Relaxed point defects in Mn3FeSi4 (R3)

Each is one defect in a periodic cell, named by the atoms that it adds and removes. Nearby atoms may have rearranged, and its site needn't be the most stable one. Unless it was free, the lattice is the bulk crystal's, which may come from another functional.

Sc in place of one Mn atom (Fe9Mn26ScSi36, net moment 60.3 μB), relaxed in r2SCAN:
72
Lattice="3.2105 -5.5607 7.794 -6.421 0 7.794 -3.2105 -5.5607 -7.794" pbc="T T T"
Si -3.228 -5.572 -6.034
Fe -3.229 -5.554 -3.808
Mn -1.576 -7.479 -2.578
Mn -5.745 -5.964 -2.6
Mn -2.345 -3.113 -2.63
Si -1.611 -5.213 -2.005
Si -3.883 -7.129 -1.918
Si -4.158 -4.327 -1.831
Sc -2.176 -6.824 -0.025
Mn -4.796 -5.69 -0.006
Mn -2.478 -4.154 0.007
Si -7.002 -5.218 0.745
Si -4.826 -3.496 0.745
Si -1.014 -2.431 0.75
Si -4.241 -8.027 0.768
Si -0.479 -5.03 0.817
Si -1.605 -9.155 0.852
Fe -6.44 -7.424 1.427
Fe 0.001 -7.417 1.383
Fe -3.218 -1.867 1.434
Si -3.333 -5.478 1.846
Mn -2.334 -10.618 2.627
Mn -4.821 -9.391 2.614
Mn -2.537 -7.839 2.599
Mn -5.576 -5.02 2.614
Mn -8.022 -3.826 2.591
Mn -1.602 -3.814 2.619
Mn -5.731 -2.27 2.594
Mn 0.678 -2.275 2.606
Mn 0.91 -5.001 2.651
Si -0.615 -8.891 3.335
Si -4.826 -7.182 3.336
Si -7.426 -6.17 3.334
Si -1.006 -6.161 3.282
Si -3.832 -3.347 3.36
Si -1.636 -1.637 3.362
Fe -3.205 -5.556 4.07
Si -3.208 -9.266 4.362
Si -6.424 -3.671 4.371
Si 0.006 -3.691 4.406
Mn -5.497 -8.776 5.152
Mn -1.591 -7.526 5.179
Mn -5.726 -5.966 5.18
Mn 0.695 -5.971 5.21
Mn -2.343 -3.206 5.192
Mn -4.802 -1.961 5.198
Si -4.835 -10.902 5.947
Si -3.802 -7.058 5.936
Si -7.021 -1.481 5.935
Si -1.608 -5.336 5.962
Si -4.215 -4.292 5.968
Si 2.209 -4.24 5.982
Fe -3.19 -9.281 6.614
Fe -6.409 -3.674 6.625
Fe 0.003 -3.722 6.66
Si -6.23 -7.509 6.914
Si -0.013 -7.443 6.978
Si -3.206 -1.865 6.966
Mn -5.694 -9.725 7.801
Mn -2.329 -6.887 7.8
Mn -4.783 -5.69 7.8
Mn 1.61 -5.707 7.781
Mn -2.52 -4.145 7.801
Mn -5.532 -1.33 7.793
Si -4.191 -8.021 8.553
Si -0.602 -5.213 8.558
Si -4.809 -3.482 8.554
Si -3.218 -5.561 9.582
Si -4.852 -7.176 11.122
Si -1.012 -6.153 11.145
Si -3.829 -3.33 11.167
Fe -3.222 -5.557 11.829

Sc in place of one Fe atom (Fe8Mn27ScSi36, net moment 61.1 μB), relaxed in r2SCAN:
72
Lattice="3.2105 -5.5607 7.794 -6.421 0 7.794 -3.2105 -5.5607 -7.794" pbc="T T T"
Si -3.21 -5.561 -6.083
Sc -3.21 -5.561 -3.56
Mn -1.596 -7.482 -2.584
Mn -5.682 -5.998 -2.584
Mn -2.353 -3.202 -2.584
Si -3.906 -7.259 -1.697
Si -1.392 -5.314 -1.697
Si -4.334 -4.109 -1.697
Mn -2.283 -6.886 0.009
Mn -4.822 -5.701 0.009
Mn -2.526 -4.095 0.009
Si -1.601 -9.045 0.75
Si -7.033 -5.212 0.75
Si -0.997 -2.425 0.75
Si -4.18 -8.029 0.773
Si -0.588 -5.166 0.773
Si -4.864 -3.487 0.773
Fe -6.4 -7.438 1.393
Fe 0.01 -7.385 1.393
Fe -3.241 -1.86 1.393
Si -3.21 -5.561 1.758
Mn -2.3 -10.586 2.586
Mn -4.785 -9.394 2.612
Mn -2.536 -7.821 2.586
Mn -5.505 -5.015 2.586
Mn 0.896 -5.008 2.612
Mn -8.018 -3.837 2.586
Mn -1.59 -3.846 2.586
Mn -5.743 -2.281 2.612
Mn 0.686 -2.26 2.586
Si -0.581 -8.764 3.273
Si -4.819 -7.193 3.333
Si -7.3 -6.236 3.273
Si -0.992 -6.137 3.333
Si -3.82 -3.352 3.333
Si -1.751 -1.682 3.273
Fe -3.21 -5.561 4.009
Si -3.152 -9.29 4.38
Si -6.469 -3.747 4.38
Si -0.011 -3.645 4.38
Mn -5.518 -8.734 5.174
Mn -1.605 -7.475 5.186
Mn -5.671 -5.994 5.186
Mn 0.691 -5.972 5.174
Mn -2.355 -3.213 5.186
Mn -4.805 -1.976 5.174
Si -4.815 -10.905 5.919
Si -3.804 -7.052 5.946
Si -1.622 -5.329 5.946
Si -4.205 -4.301 5.946
Si 2.22 -4.278 5.919
Si -7.037 -1.499 5.919
Fe -3.284 -9.242 6.648
Fe 0.015 -3.784 6.648
Fe -6.362 -3.656 6.648
Si -6.394 -7.431 6.944
Si 0 -7.383 6.944
Si -3.238 -1.869 6.944
Mn -5.711 -9.69 7.76
Mn -2.324 -6.881 7.799
Mn -4.797 -5.669 7.799
Mn 1.616 -5.661 7.76
Mn -2.511 -4.133 7.799
Mn -5.537 -1.331 7.76
Si -4.212 -8 8.555
Si -0.597 -5.209 8.555
Si -4.822 -3.473 8.555
Si -3.21 -5.561 9.575
Si -4.827 -7.19 11.136
Si -0.991 -6.146 11.136
Si -3.814 -3.346 11.136
Fe -3.21 -5.561 11.816

Sc in place of one Si atom (Fe9Mn27ScSi35, net moment 65.9 μB), relaxed in r2SCAN:
72
Lattice="3.2105 -5.5607 7.794 -6.421 0 7.794 -3.2105 -5.5607 -7.794" pbc="T T T"
Si -3.234 -5.594 -5.96
Fe -3.117 -5.684 -3.685
Mn -1.591 -7.556 -2.599
Mn -5.694 -5.944 -2.624
Mn -2.172 -3.186 -2.505
Si -4.171 -4.245 -1.852
Si -3.808 -7.077 -1.829
Si -1.581 -5.367 -1.809
Mn -2.329 -6.878 0.019
Mn -4.798 -5.662 -0.028
Mn -2.516 -4.102 -0.004
Si -4.24 -8.01 0.696
Si -7 -5.212 0.722
Si -0.611 -5.17 0.75
Si -4.838 -3.476 0.737
Si -1.64 -9.031 0.773
Si -0.992 -2.434 0.752
Fe -6.428 -7.429 1.418
Fe 0.022 -7.346 1.353
Fe -3.212 -1.853 1.436
Si -3.224 -5.488 1.748
Mn -2.665 -7.734 2.539
Mn -2.392 -10.665 2.562
Mn -4.815 -9.373 2.588
Mn -5.507 -5.04 2.581
Mn 0.889 -5.033 2.597
Mn -7.867 -3.878 2.588
Mn -1.591 -3.824 2.603
Mn -5.717 -2.275 2.591
Mn 0.699 -2.295 2.603
Sc -0.615 -8.907 3.335
Si -1.017 -6.165 3.345
Si -4.893 -7.196 3.368
Si -7.37 -6.194 3.357
Si -3.804 -3.334 3.353
Si -1.598 -1.637 3.354
Fe -3.232 -5.561 4.008
Si -3.187 -9.242 4.34
Si -6.33 -3.729 4.377
Si -0.007 -3.722 4.377
Mn -5.529 -8.749 5.205
Mn -5.709 -5.988 5.208
Mn 0.684 -6.026 5.179
Mn -2.326 -3.172 5.207
Mn -4.784 -1.959 5.205
Mn -1.652 -7.465 5.275
Si -4.198 -4.297 5.941
Si 2.213 -4.312 5.948
Si -4.834 -10.896 5.96
Si -3.837 -7.057 5.96
Si -1.626 -5.306 5.952
Si -6.986 -1.454 5.968
Fe -3.229 -9.274 6.607
Fe -6.402 -3.695 6.627
Fe 0.006 -3.719 6.623
Si -6.436 -7.401 6.942
Si -0.011 -7.408 6.981
Si -3.214 -1.836 6.963
Mn -5.743 -9.673 7.848
Mn -2.317 -6.874 7.79
Mn -4.812 -5.663 7.801
Mn 1.609 -5.67 7.795
Mn -2.541 -4.123 7.793
Mn -5.529 -1.302 7.823
Si -4.199 -7.994 8.538
Si -0.62 -5.189 8.52
Si -4.84 -3.471 8.544
Si -3.215 -5.561 9.566
Si -4.816 -7.214 11.1
Si -3.816 -3.366 11.142
Si -1.029 -6.149 11.151
Fe -3.226 -5.567 11.817
